Relaxed point defects in Be2Ge2AsP3 (C2)

Each is one defect in a periodic cell, named by the atoms that it adds and removes. Nearby atoms may have rearranged, and its site needn't be the most stable one. Unless it was free, the lattice is the bulk crystal's, which may come from another functional.

One interstitial Li atom (As16Be32Ge32LiP48, charge +1), loosely relaxed in r2SCAN:
129
Lattice="4.6647 10.4694 -9.3875 -4.6647 10.4694 9.3875 9.4062 10.4694 4.6832" pbc="T T T"
P 3.5 9.336 -7.041
P 5.795 11.813 -5.748
Be 4.138 10.472 -5.304
As 2.332 6.416 -4.694
As 2.332 11.646 -4.694
As 8.181 14.284 -4.687
Be 6.377 13.089 -4.08
Be 12.258 20.948 -4.087
P 4.732 9.196 -3.637
P 4.727 14.436 -3.636
P 10.603 17.058 -3.64
Ge 2.923 7.92 -2.911
Ge 2.925 13.146 -2.909
Ge 8.808 15.783 -2.894
P 7.033 17.188 -2.354
P 1.165 4.105 -2.344
P 7.032 11.958 -2.348
P 1.165 14.571 -2.347
Ge 5.268 10.535 -1.797
Ge 5.272 15.767 -1.79
Ge 11.147 18.39 -1.794
P 3.468 6.588 -1.064
P 3.469 11.819 -1.061
P 9.34 14.435 -1.061
P 3.468 17.051 -1.059
P 9.338 19.665 -1.067
Be 1.816 5.248 -0.615
Be 1.813 10.478 -0.617
Be 7.677 13.1 -0.616
Be 1.811 15.711 -0.613
Be 7.681 18.327 -0.62
As 0.001 6.411 0.005
As 5.868 9.041 -0.004
As 0.001 11.649 0.002
As 5.867 14.269 -0.003
As 5.865 19.493 -0.012
Be 4.057 7.866 0.602
Be 4.058 13.097 0.608
Be 9.928 15.718 0.606
Be 4.054 18.326 0.611
Be 9.932 20.941 0.6
Be 9.942 26.178 0.598
P 8.267 17.051 1.05
P 8.275 22.282 1.044
P 2.396 3.969 1.069
P 2.402 9.206 1.057
P 8.27 11.823 1.05
P 2.4 14.435 1.054
P 2.393 19.662 1.052
Ge 0.584 2.667 1.795
Ge 0.582 7.941 1.77
Ge 6.465 10.542 1.781
Ge 0.597 13.154 1.786
Ge 6.464 15.768 1.785
Ge 0.588 18.379 1.789
Ge 6.495 20.976 1.771
P -1.165 4.101 2.347
P 4.703 6.725 2.342
P 4.703 11.958 2.341
P -1.165 14.574 2.344
P 4.703 17.187 2.341
P 10.57 19.805 2.336
P 4.703 22.363 2.342
Li 4.703 24.805 2.337
Ge 2.851 5.372 2.933
Ge 2.941 10.542 2.902
Ge 8.809 13.155 2.896
Ge 2.941 15.769 2.898
Ge 8.817 18.378 2.894
Ge 2.91 20.976 2.911
Ge 8.822 23.606 2.888
P 7.004 9.206 3.626
P 1.136 11.822 3.633
P 7.006 14.435 3.629
P 1.139 17.052 3.633
P 7.013 19.662 3.631
P 7.01 24.908 3.614
P 1.082 6.632 3.652
Be -0.536 5.239 4.086
Be 5.349 7.866 4.082
Be -0.52 10.483 4.078
Be 5.348 13.096 4.076
Be -0.522 15.718 4.077
Be 5.351 18.325 4.072
Be 5.355 23.5 4.131
As -2.332 6.421 4.694
As 3.538 9.04 4.687
As -2.333 11.649 4.694
As 9.405 11.649 4.68
As 3.538 14.269 4.686
As 3.541 19.493 4.694
As 9.405 27.35 4.678
Be 1.729 7.882 5.316
Be 1.729 13.099 5.299
Be 7.594 15.71 5.297
Be 1.724 18.327 5.303
Be 7.598 20.947 5.293
Be 7.589 26.186 5.299
P 0.065 9.205 5.748
P 5.937 11.819 5.744
P 0.066 14.434 5.744
P 5.937 17.051 5.742
P 5.941 22.27 5.774
Ge -1.735 7.917 6.485
Ge 4.138 10.535 6.479
Ge -1.743 13.159 6.469
Ge 4.134 15.766 6.472
Ge 4.119 21 6.481
P -3.49 9.348 7.042
P 2.375 11.958 7.031
P 2.374 17.189 7.036
P 8.23 19.817 7.029
Ge 0.623 10.531 7.588
Ge 6.481 13.146 7.591
Ge 0.598 15.784 7.576
Ge 6.475 18.386 7.585
Ge 6.484 23.629 7.601
P -1.2 11.801 8.297
P 4.678 14.435 8.319
P 4.676 19.675 8.323
Be -2.857 10.477 8.778
Be 3.028 13.089 8.764
Be 3.012 18.351 8.755
As 1.224 14.285 9.369
Be -0.615 13.031 9.939
Be 5.261 20.953 9.993
P 3.659 17.101 10.418
Ge 1.891 15.841 11.138
Ge 4.159 18.411 12.3
